Relaxed structures: Pm-3m PdCu3(100) on F-43m CuI(100)

5 cells of PdCu3(100) on 4 of CuI(100), with [02-1] along [01-1]; the film is strained by +3.3% and +3.3% in the plane and −4.6% along its normal. The learned potential PET-MAD placed the film on the substrate, for up to three pairs of terminations. DFT then relaxed up to 6 Å on each side of the interface, with the rest of the substrate held and the rest of the film rigid, and the same atoms of each slab alone.

The interface (88 Cu, 28 I and 20 Pd atoms), relaxed in r2SCAN+rVV10:
136
Lattice="0 8.4643 0 -8.4643 0 0 0 0 48" pbc="T T F"
I -0.016 2.108 6.829
I -4.248 6.34 6.829
Cu -0.004 0.801 8.932
Cu -0.004 3.424 8.927
Cu -4.236 5.033 8.932
Cu -4.236 7.657 8.927
I -6.351 0.002 10.149
I -6.354 4.23 10.15
I -2.119 4.234 10.149
I -2.121 8.462 10.15
Cu -6.338 2.115 11.655
Cu -2.122 2.115 11.651
Cu -6.355 6.347 11.651
Cu -2.106 6.347 11.655
I -4.232 2.116 13.155
I 0 2.116 13.155
I -4.232 6.348 13.155
I 0 6.348 13.155
Cu -4.232 0 14.651
Cu 0 0 14.651
Cu -4.232 4.232 14.651
Cu 0 4.232 14.651
I -6.348 0 16.147
I -2.116 0 16.147
I -6.348 4.232 16.147
I -2.116 4.232 16.147
Cu -6.348 2.116 17.644
Cu -2.116 2.116 17.644
Cu -6.348 6.348 17.644
Cu -2.116 6.348 17.644
I -4.232 2.116 19.14
I 0 2.116 19.14
I -4.232 6.348 19.14
I 0 6.348 19.14
Cu -4.232 0 20.636
Cu 0 0 20.636
Cu -4.232 4.232 20.636
Cu 0 4.232 20.636
I -6.348 0 22.133
I -2.116 0 22.133
I -6.348 4.232 22.133
I -2.116 4.232 22.133
Cu -2.134 2.114 23.602
Cu -6.344 6.345 23.61
Cu -6.388 2.096 23.668
Cu -2.144 6.327 23.665
I -4.198 2.24 25.092
I -0.067 2.19 25.099
I -8.422 6.424 25.096
I -4.274 6.444 25.112
I -6.309 0.22 27.185
I -2.075 4.409 27.242
Cu -4.823 5.128 27.341
Cu -0.561 0.868 27.353
Cu -2.997 1.597 27.364
Cu -7.233 5.915 27.408
Cu -2.211 0.004 29.017
Cu -7.324 1.808 29.028
Cu -1.389 2.508 29.015
Cu -3.963 3.399 28.978
Cu -6.415 4.266 29.017
Cu -3.095 6.018 29.027
Cu -5.573 6.773 29.027
Cu -8.207 7.621 29.005
Cu -4.652 0.883 29.062
Cu -0.426 5.103 29.058
Pd -0.511 0.876 30.744
Cu -6.432 0.028 30.788
Cu -3.065 1.722 30.772
Pd -5.585 2.575 30.752
Cu -8.124 3.401 30.762
Pd -2.206 4.25 30.757
Cu -4.745 5.108 30.759
Pd -7.293 5.97 30.758
Cu -1.362 6.797 30.759
Pd -3.891 7.623 30.78
Cu -2.199 0.028 32.499
Cu -4.741 0.872 32.497
Cu -7.284 1.722 32.49
Cu -1.359 2.561 32.492
Cu -3.9 3.417 32.494
Cu -6.441 4.262 32.495
Cu -0.508 5.099 32.492
Cu -3.045 5.941 32.5
Cu -5.598 6.79 32.499
Cu -8.138 7.649 32.493
Cu -6.438 0.025 34.229
Pd -0.513 0.871 34.229
Cu -3.052 1.717 34.229
Pd -5.591 2.564 34.229
Cu -8.13 3.41 34.229
Pd -2.205 4.257 34.229
Cu -4.745 5.103 34.229
Pd -7.284 5.95 34.229
Cu -1.359 6.796 34.229
Pd -3.898 7.642 34.229
Cu -2.205 0.025 35.977
Cu -4.745 0.871 35.977
Cu -7.284 1.717 35.977
Cu -1.359 2.564 35.977
Cu -3.898 3.41 35.977
Cu -6.438 4.257 35.977
Cu -0.513 5.103 35.977
Cu -3.052 5.95 35.977
Cu -5.591 6.796 35.977
Cu -8.13 7.642 35.977
Cu -6.439 0.023 37.698
Pd -0.512 0.87 37.699
Cu -3.054 1.716 37.698
Pd -5.59 2.563 37.699
Cu -8.132 3.409 37.698
Pd -2.205 4.256 37.699
Cu -4.747 5.102 37.698
Pd -7.283 5.949 37.699
Cu -1.361 6.795 37.698
Pd -3.897 7.642 37.699
Cu -2.206 0.024 39.442
Cu -4.75 0.869 39.442
Cu -7.285 1.717 39.442
Cu -1.364 2.561 39.442
Cu -3.899 3.41 39.442
Cu -6.443 4.254 39.442
Cu -0.513 5.103 39.442
Cu -3.057 5.947 39.442
Cu -5.592 6.795 39.442
Cu -8.136 7.64 39.442
Cu -6.442 0.021 41.038
Cu -3.056 1.714 41.038
Cu -8.135 3.407 41.038
Cu -4.749 5.1 41.038
Cu -1.363 6.793 41.038
Pd -0.514 0.87 41.195
Pd -5.593 2.563 41.195
Pd -2.207 4.256 41.195
Pd -7.286 5.949 41.195
Pd -3.9 7.642 41.195

The strained slab of Pm-3m PdCu3(100) alone (60 Cu and 20 Pd atoms), relaxed in r2SCAN+rVV10:
80
Lattice="0 8.4643 0 -8.4643 0 0 0 0 25.6" pbc="T T F"
Cu -2.202 0.023 6.746
Cu -4.737 0.869 6.745
Cu -7.28 1.715 6.744
Cu -1.355 2.56 6.746
Cu -3.893 3.406 6.747
Cu -6.434 4.252 6.746
Cu -0.509 5.1 6.745
Cu -3.048 5.946 6.746
Cu -5.586 6.789 6.745
Cu -8.127 7.639 6.744
Cu -6.433 0.021 8.415
Pd -0.507 0.869 8.431
Cu -3.047 1.714 8.424
Pd -5.586 2.561 8.43
Cu -8.126 3.407 8.422
Pd -2.201 4.254 8.43
Cu -4.741 5.099 8.423
Pd -7.28 5.947 8.429
Cu -1.355 6.793 8.421
Pd -3.894 7.639 8.43
Cu -2.2 0.021 10.17
Cu -4.743 0.867 10.17
Cu -7.278 1.713 10.17
Cu -1.354 2.561 10.17
Cu -3.893 3.407 10.17
Cu -6.434 4.254 10.17
Cu -0.507 5.101 10.17
Cu -3.049 5.947 10.17
Cu -5.587 6.795 10.17
Cu -8.126 7.64 10.169
Cu -6.432 0.022 11.89
Pd -0.507 0.869 11.89
Cu -3.046 1.715 11.89
Pd -5.585 2.562 11.89
Cu -8.125 3.408 11.89
Pd -2.2 4.254 11.89
Cu -4.739 5.101 11.89
Pd -7.278 5.947 11.89
Cu -1.353 6.794 11.89
Pd -3.893 7.64 11.89
Cu -2.2 0.022 13.638
Cu -4.739 0.869 13.638
Cu -7.278 1.715 13.638
Cu -1.353 2.562 13.638
Cu -3.893 3.408 13.638
Cu -6.432 4.254 13.638
Cu -0.507 5.101 13.638
Cu -3.046 5.947 13.638
Cu -5.585 6.794 13.638
Cu -8.125 7.64 13.638
Cu -6.434 0.021 15.36
Pd -0.506 0.868 15.36
Cu -3.048 1.714 15.36
Pd -5.585 2.561 15.36
Cu -8.126 3.406 15.36
Pd -2.199 4.254 15.36
Cu -4.741 5.099 15.36
Pd -7.277 5.947 15.36
Cu -1.355 6.792 15.36
Pd -3.892 7.639 15.36
Cu -2.201 0.022 17.103
Cu -4.744 0.866 17.103
Cu -7.279 1.714 17.103
Cu -1.359 2.559 17.103
Cu -3.893 3.407 17.103
Cu -6.437 4.252 17.103
Cu -0.508 5.1 17.103
Cu -3.051 5.945 17.103
Cu -5.586 6.793 17.103
Cu -8.13 7.638 17.103
Cu -6.436 0.019 18.699
Cu -3.05 1.712 18.699
Cu -8.129 3.404 18.699
Cu -4.743 5.097 18.699
Cu -1.358 6.79 18.699
Pd -0.508 0.868 18.856
Pd -5.587 2.561 18.856
Pd -2.201 4.253 18.856
Pd -7.28 5.946 18.856
Pd -3.894 7.639 18.856

The interface (88 Cu, 28 I and 20 Pd atoms), relaxed in r2SCAN+rVV10:
136
Lattice="0 8.4643 0 -8.4643 0 0 0 0 46.08" pbc="T T F"
I -0.122 2.044 6.718
I -4.119 2.051 6.73
I -8.351 6.283 6.73
I -4.354 6.276 6.718
Cu -6.356 2.864 7.529
Cu -2.124 7.096 7.529
Cu -8.445 4.154 8.213
Cu -4.258 4.161 8.22
Cu -4.213 8.387 8.213
Cu -0.026 8.394 8.22
I -2.119 4.219 9.819
I -6.351 8.451 9.819
I -6.352 4.225 9.875
I -2.12 8.457 9.875
Cu -6.348 2.116 11.343
Cu -2.116 2.116 11.343
Cu -6.348 6.348 11.343
Cu -2.116 6.348 11.343
I -4.232 2.116 12.839
I 0 2.116 12.839
I -4.232 6.348 12.839
I 0 6.348 12.839
Cu -4.232 0 14.335
Cu 0 0 14.335
Cu -4.232 4.232 14.335
Cu 0 4.232 14.335
I -6.348 0 15.832
I -2.116 0 15.832
I -6.348 4.232 15.832
I -2.116 4.232 15.832
Cu -6.348 2.116 17.328
Cu -2.116 2.116 17.328
Cu -6.348 6.348 17.328
Cu -2.116 6.348 17.328
I -4.232 2.116 18.824
I 0 2.116 18.824
I -4.232 6.348 18.824
I 0 6.348 18.824
Cu -4.232 0 20.32
Cu 0 0 20.32
Cu -4.232 4.232 20.32
Cu 0 4.232 20.32
I -6.346 0.065 21.758
I -6.351 4.167 21.758
I -2.114 4.319 21.826
I -2.118 8.383 21.826
Cu -6.353 6.348 23.063
Cu -2.113 2.119 23.164
Cu -6.348 2.116 23.362
Cu -2.12 6.353 23.678
I -4.176 1.956 24.72
I -0.054 2.28 24.724
I -4.424 6.037 24.723
I -8.28 6.66 24.725
Cu -1.248 4.677 25.79
Cu -3.012 8.027 25.79
Cu -1.276 0.414 27.294
Cu -3.831 1.31 27.274
Cu -6.363 2.12 27.341
Cu -0.431 2.928 27.274
Cu -2.984 3.824 27.292
Cu -5.512 4.652 27.344
Cu -7.987 5.539 27.3
Cu -2.13 6.352 27.311
Cu -4.737 7.162 27.299
Cu -7.213 8.05 27.342
Cu -5.52 0.426 28.999
Pd -8.069 1.272 29.023
Cu -2.131 2.119 29.005
Pd -4.656 2.966 29.023
Cu -7.206 3.812 29
Pd -1.269 4.648 28.955
Cu -3.824 5.499 29.027
Cu -0.436 7.203 29.027
Pd -2.993 8.054 28.956
Pd -6.362 6.351 29.05
Cu -1.302 0.419 30.738
Cu -3.817 1.265 30.737
Cu -6.362 2.119 30.742
Cu -0.445 2.973 30.737
Cu -2.959 3.819 30.738
Cu -8.076 5.49 30.738
Cu -2.13 6.351 30.721
Cu -4.649 7.213 30.738
Cu -5.517 4.655 30.752
Cu -7.208 8.048 30.752
Cu -5.516 0.426 32.468
Pd -8.056 1.273 32.468
Cu -2.131 2.119 32.468
Pd -4.67 2.966 32.468
Cu -7.209 3.812 32.468
Pd -1.284 4.659 32.468
Cu -3.823 5.505 32.468
Pd -6.363 6.351 32.468
Cu -0.438 7.198 32.468
Pd -2.977 8.044 32.468
Cu -1.284 0.426 34.216
Cu -3.823 1.273 34.216
Cu -6.363 2.119 34.216
Cu -0.438 2.966 34.216
Cu -2.977 3.812 34.216
Cu -5.516 4.659 34.216
Cu -8.056 5.505 34.216
Cu -2.131 6.351 34.216
Cu -4.67 7.198 34.216
Cu -7.209 8.044 34.216
Cu -5.518 0.425 35.937
Pd -8.055 1.272 35.938
Cu -2.132 2.118 35.937
Pd -4.669 2.965 35.938
Cu -7.211 3.811 35.937
Pd -1.283 4.658 35.938
Cu -3.825 5.503 35.937
Pd -6.362 6.351 35.938
Cu -0.439 7.196 35.937
Pd -2.976 8.043 35.938
Cu -1.285 0.426 37.681
Cu -3.829 1.27 37.681
Cu -6.364 2.119 37.681
Cu -0.443 2.963 37.681
Cu -2.978 3.812 37.681
Cu -5.522 4.656 37.681
Cu -8.056 5.504 37.681
Cu -2.136 6.349 37.681
Cu -4.671 7.197 37.681
Cu -7.215 8.042 37.681
Cu -5.521 0.423 39.277
Cu -2.135 2.116 39.277
Cu -7.213 3.808 39.277
Cu -3.828 5.501 39.277
Cu -0.442 7.194 39.277
Pd -8.057 1.272 39.434
Pd -4.671 2.965 39.434
Pd -1.286 4.658 39.434
Pd -6.364 6.351 39.434
Pd -2.979 8.043 39.434

The interface (88 Cu, 28 I and 20 Pd atoms), relaxed in r2SCAN+rVV10:
136
Lattice="0 8.4643 0 -8.4643 0 0 0 0 48" pbc="T T F"
I -0.016 2.108 6.833
I -4.248 6.34 6.833
Cu -0.004 0.801 8.937
Cu -0.004 3.424 8.932
Cu -4.236 5.033 8.937
Cu -4.236 7.657 8.932
I -6.351 0.002 10.154
I -6.354 4.23 10.154
I -2.119 4.234 10.154
I -2.121 8.462 10.154
Cu -6.338 2.115 11.66
Cu -2.122 2.115 11.656
Cu -6.355 6.347 11.656
Cu -2.106 6.347 11.66
I -4.232 2.116 13.159
I 0 2.116 13.159
I -4.232 6.348 13.159
I 0 6.348 13.159
Cu -4.232 0 14.656
Cu 0 0 14.656
Cu -4.232 4.232 14.656
Cu 0 4.232 14.656
I -6.348 0 16.152
I -2.116 0 16.152
I -6.348 4.232 16.152
I -2.116 4.232 16.152
Cu -6.348 2.116 17.648
Cu -2.116 2.116 17.648
Cu -6.348 6.348 17.648
Cu -2.116 6.348 17.648
I -4.232 2.116 19.145
I 0 2.116 19.145
I -4.232 6.348 19.145
I 0 6.348 19.145
Cu -4.232 0 20.641
Cu 0 0 20.641
Cu -4.232 4.232 20.641
Cu 0 4.232 20.641
I -6.348 0 22.137
I -2.116 0 22.137
I -6.348 4.232 22.137
I -2.116 4.232 22.137
Cu -6.447 2.099 23.611
Cu -2.225 2.131 23.64
Cu -1.897 6.34 23.637
Cu -6.248 6.372 23.697
I -4.024 6.526 25.05
I -0.121 1.927 25.143
I -4.389 2.216 25.11
I -8.331 6.084 25.128
Cu -3.286 7.873 27.213
I -6.349 8.148 27.246
Cu -0.884 0.588 27.304
Cu -8.034 3.366 27.32
I -2.257 4.274 27.275
Cu -5.59 2.614 27.384
Pd -4.634 0.82 29.016
Cu -7.255 1.714 29.067
Pd -1.35 2.473 29.063
Pd -6.415 4.265 29.083
Pd -3.029 6.021 29.097
Pd -8.174 7.586 29.081
Cu -3.929 3.405 29.158
Cu -0.448 5.053 29.15
Cu -5.546 6.705 29.235
Cu -2.165 0 29.269
Cu -6.417 0.028 30.818
Cu -0.454 0.87 30.832
Cu -3.059 1.714 30.832
Cu -5.566 2.527 30.79
Cu -8.095 3.359 30.805
Cu -2.184 4.234 30.837
Cu -7.283 5.923 30.846
Cu -4.705 5.083 30.851
Cu -1.311 6.75 30.86
Cu -3.879 7.625 30.865
Cu -2.177 0.011 32.563
Pd -4.729 0.857 32.563
Cu -7.252 1.702 32.571
Pd -1.333 2.543 32.554
Cu -3.876 3.388 32.572
Pd -6.409 4.226 32.562
Cu -0.481 5.067 32.574
Pd -3.021 5.929 32.571
Cu -5.572 6.773 32.567
Pd -8.099 7.632 32.566
Cu -6.411 0.006 34.301
Cu -0.486 0.852 34.301
Cu -3.025 1.699 34.301
Cu -5.564 2.545 34.301
Cu -8.104 3.392 34.301
Cu -2.179 4.238 34.301
Cu -4.718 5.084 34.301
Cu -7.257 5.931 34.301
Cu -1.332 6.777 34.301
Cu -3.872 7.624 34.301
Cu -2.179 0.006 36.049
Pd -4.718 0.852 36.049
Cu -7.257 1.699 36.049
Pd -1.332 2.545 36.049
Cu -3.872 3.392 36.049
Pd -6.411 4.238 36.049
Cu -0.486 5.084 36.049
Pd -3.025 5.931 36.049
Cu -5.564 6.777 36.049
Pd -8.104 7.624 36.049
Cu -6.412 0.008 37.77
Cu -0.488 0.851 37.77
Cu -3.026 1.701 37.77
Cu -5.567 2.544 37.77
Cu -8.105 3.393 37.77
Cu -2.181 4.237 37.77
Cu -4.719 5.086 37.77
Cu -7.26 5.93 37.77
Cu -1.334 6.779 37.77
Cu -3.874 7.623 37.77
Cu -2.182 0.004 39.513
Pd -4.72 0.851 39.513
Cu -7.26 1.697 39.513
Pd -1.334 2.543 39.513
Cu -3.874 3.39 39.513
Pd -6.412 4.236 39.513
Cu -0.489 5.083 39.513
Pd -3.027 5.929 39.513
Cu -5.567 6.776 39.513
Pd -8.105 7.622 39.513
Cu -6.412 0.004 41.194
Cu -0.489 0.85 41.194
Cu -3.027 1.697 41.194
Cu -5.568 2.542 41.194
Cu -8.105 3.39 41.194
Cu -2.182 4.235 41.194
Cu -4.719 5.083 41.194
Cu -7.261 5.928 41.194
Cu -1.334 6.776 41.194
Cu -3.875 7.621 41.194

The strained slab of Pm-3m PdCu3(100) alone (60 Cu and 20 Pd atoms), relaxed in r2SCAN+rVV10:
80
Lattice="0 8.4643 0 -8.4643 0 0 0 0 25.6" pbc="T T F"
Pd -4.714 0.847 6.757
Pd -1.328 2.539 6.757
Pd -6.407 4.232 6.757
Pd -3.021 5.925 6.757
Pd -8.1 7.618 6.757
Cu -2.175 0 6.886
Cu -7.253 1.693 6.886
Cu -3.868 3.386 6.886
Cu -0.482 5.079 6.886
Cu -5.56 6.771 6.886
Cu -6.407 0 8.488
Cu -0.482 0.847 8.488
Cu -3.021 1.693 8.488
Cu -5.56 2.54 8.488
Cu -8.1 3.386 8.488
Cu -2.175 4.232 8.488
Cu -4.714 5.079 8.488
Cu -7.253 5.925 8.488
Cu -1.328 6.772 8.488
Cu -3.868 7.618 8.488
Cu -2.175 0 10.232
Pd -4.714 0.847 10.236
Cu -7.253 1.693 10.232
Pd -1.328 2.54 10.236
Cu -3.867 3.386 10.232
Pd -6.407 4.233 10.236
Cu -0.482 5.079 10.232
Pd -3.021 5.925 10.236
Cu -5.56 6.772 10.232
Pd -8.1 7.618 10.236
Cu -6.407 0.001 11.962
Cu -0.481 0.847 11.962
Cu -3.021 1.693 11.962
Cu -5.56 2.54 11.962
Cu -8.099 3.386 11.962
Cu -2.174 4.233 11.962
Cu -4.714 5.079 11.962
Cu -7.253 5.926 11.962
Cu -1.328 6.772 11.962
Cu -3.867 7.618 11.962
Cu -2.174 0.001 13.71
Pd -4.714 0.847 13.71
Cu -7.253 1.693 13.71
Pd -1.328 2.54 13.71
Cu -3.867 3.386 13.71
Pd -6.407 4.233 13.71
Cu -0.481 5.079 13.71
Pd -3.021 5.926 13.71
Cu -5.56 6.772 13.71
Pd -8.099 7.618 13.71
Cu -6.408 0.003 15.431
Cu -0.484 0.846 15.431
Cu -3.022 1.695 15.431
Cu -5.562 2.539 15.431
Cu -8.101 3.388 15.431
Cu -2.177 4.232 15.431
Cu -4.715 5.081 15.431
Cu -7.255 5.925 15.431
Cu -1.329 6.774 15.431
Cu -3.869 7.617 15.431
Cu -2.177 -0.001 17.174
Pd -4.715 0.845 17.174
Cu -7.256 1.692 17.174
Pd -1.33 2.538 17.174
Cu -3.87 3.385 17.174
Pd -6.408 4.231 17.174
Cu -0.484 5.078 17.174
Pd -3.022 5.924 17.174
Cu -5.563 6.771 17.174
Pd -8.101 7.617 17.174
Cu -0.485 0.844 18.855
Cu -3.022 1.692 18.855
Cu -5.563 2.537 18.855
Cu -8.101 3.385 18.855
Cu -2.178 4.23 18.855
Cu -4.715 5.078 18.855
Cu -7.256 5.923 18.855
Cu -1.329 6.771 18.855
Cu -3.87 7.616 18.855
Cu -6.408 8.463 18.855
